Relaxed crystal structures

Cs2AuI5 (I4mm), relaxed in r2SCAN+rVV10:
{"group": "I4mm", "cell": {"a": 8.504, "c": 10.091}, "sites": [["Cs", "4b", 0, 0.5, 0], ["Au", "2a", 0, 0, 0.2306], ["I", "2a", 0, 0, 0.8938], ["I", "8c", 0.223, 0.223, 0.2528]]}

Cs4AuI3 (P4/mmm), relaxed in r2SCAN+rVV10:
{"group": "P4/mmm", "cell": {"a": 8.936, "c": 4.474}, "sites": [["Cs", "4k", 0.2433, 0.2433, 0.5], ["Au", "1a", 0, 0, 0], ["I", "1c", 0.5, 0.5, 0], ["I", "2f", 0, 0.5, 0]]}

Cs5HI4 (P4/m), relaxed in r2SCAN+rVV10:
{"group": "P4/m", "cell": {"a": 9.951, "c": 4.435}, "sites": [["Cs", "4k", 0.2781, 0.0948, 0.5], ["Cs", "1d", 0.5, 0.5, 0.5], ["H", "1a", 0, 0, 0], ["I", "4j", 0.1957, 0.4039, 0]]}

Cs4AuI3 (Im-3m), relaxed in r2SCAN+rVV10:
{"group": "Im-3m", "cell": {"a": 8.954}, "sites": [["Cs", "8c", 0.25, 0.25, 0.25], ["Au", "2a", 0, 0, 0], ["I", "6b", 0, 0.5, 0.5]]}

Cs3HI2 (Amm2), relaxed in r2SCAN+rVV10:
{"group": "Amm2", "cell": {"a": 4.381, "b": 4.495, "c": 25.935}, "sites": [["Cs", "2a", 0, 0, 0], ["Cs", "2a", 0, 0, 0.1795], ["Cs", "2a", 0, 0, 0.8233], ["I", "2b", 0.5, 0, 0.5868], ["I", "2b", 0.5, 0, 0.4086], ["H", "2b", 0.5, 0, 0.7402]]}

Cs3InI4 (Im-3m), relaxed in r2SCAN+rVV10:
{"group": "Im-3m", "cell": {"a": 8.909}, "sites": [["I", "8c", 0.25, 0.25, 0.25], ["In", "2a", 0, 0, 0], ["Cs", "6b", 0, 0.5, 0.5]]}

Cs5AuI4 (C2/m), relaxed in r2SCAN+rVV10:
{"group": "C2/m", "cell": {"a": 19.031, "b": 6.342, "c": 7.79, "beta": 105.82}, "sites": [["Au", "2a", 0, 0, 0], ["I", "4i", 0.1987, 0, 0.8001], ["I", "4i", 0.4001, 0, 0.6004], ["Cs", "2c", 0, 0, 0.5], ["Cs", "4i", 0.1963, 0, 0.2934], ["Cs", "4i", 0.4032, 0, 0.0969]]}

Cs4AuI3 (P4/mmm), relaxed in r2SCAN+rVV10:
{"group": "P4/mmm", "cell": {"a": 6.326, "c": 8.95}, "sites": [["Cs", "4i", 0, 0.5, 0.2442], ["Au", "1a", 0, 0, 0], ["I", "1b", 0, 0, 0.5], ["I", "1c", 0.5, 0.5, 0], ["I", "1d", 0.5, 0.5, 0.5]]}

Cs3AuI2 (P-3m1), relaxed in r2SCAN+rVV10:
{"group": "P-3m1", "cell": {"a": 6.281, "c": 7.742}, "sites": [["Au", "1a", 0, 0, 0], ["Cs", "1b", 0, 0, 0.5], ["Cs", "2d", "1/3", "2/3", 0.8421], ["I", "2d", "1/3", "2/3", 0.3311]]}

Cs3AuI2 (P-3m1), relaxed in HSEsol:
{"group": "P-3m1", "cell": {"a": 6.254, "c": 7.795}, "sites": [["Au", "1a", 0, 0, 0], ["Cs", "1b", 0, 0, 0.5], ["Cs", "2d", "1/3", "2/3", 0.8416], ["I", "2d", "1/3", "2/3", 0.3302]]}

Cs3AuI2 (P4/mmm), relaxed in r2SCAN+rVV10:
{"group": "P4/mmm", "cell": {"a": 4.443, "c": 13.289}, "sites": [["Au", "1a", 0, 0, 0], ["I", "2g", 0, 0, 0.3263], ["Cs", "2h", 0.5, 0.5, 0.1543], ["Cs", "1d", 0.5, 0.5, 0.5]]}

Cs3AuI2 (Amm2), relaxed in r2SCAN+rVV10:
{"group": "Amm2", "cell": {"a": 4.535, "b": 4.542, "c": 26.871}, "sites": [["Cs", "2a", 0, 0, 0], ["Cs", "2a", 0, 0, 0.1683], ["Cs", "2a", 0, 0, 0.8331], ["I", "2b", 0.5, 0, 0.5817], ["I", "2b", 0.5, 0, 0.4126], ["Au", "2b", 0.5, 0, 0.7343]]}
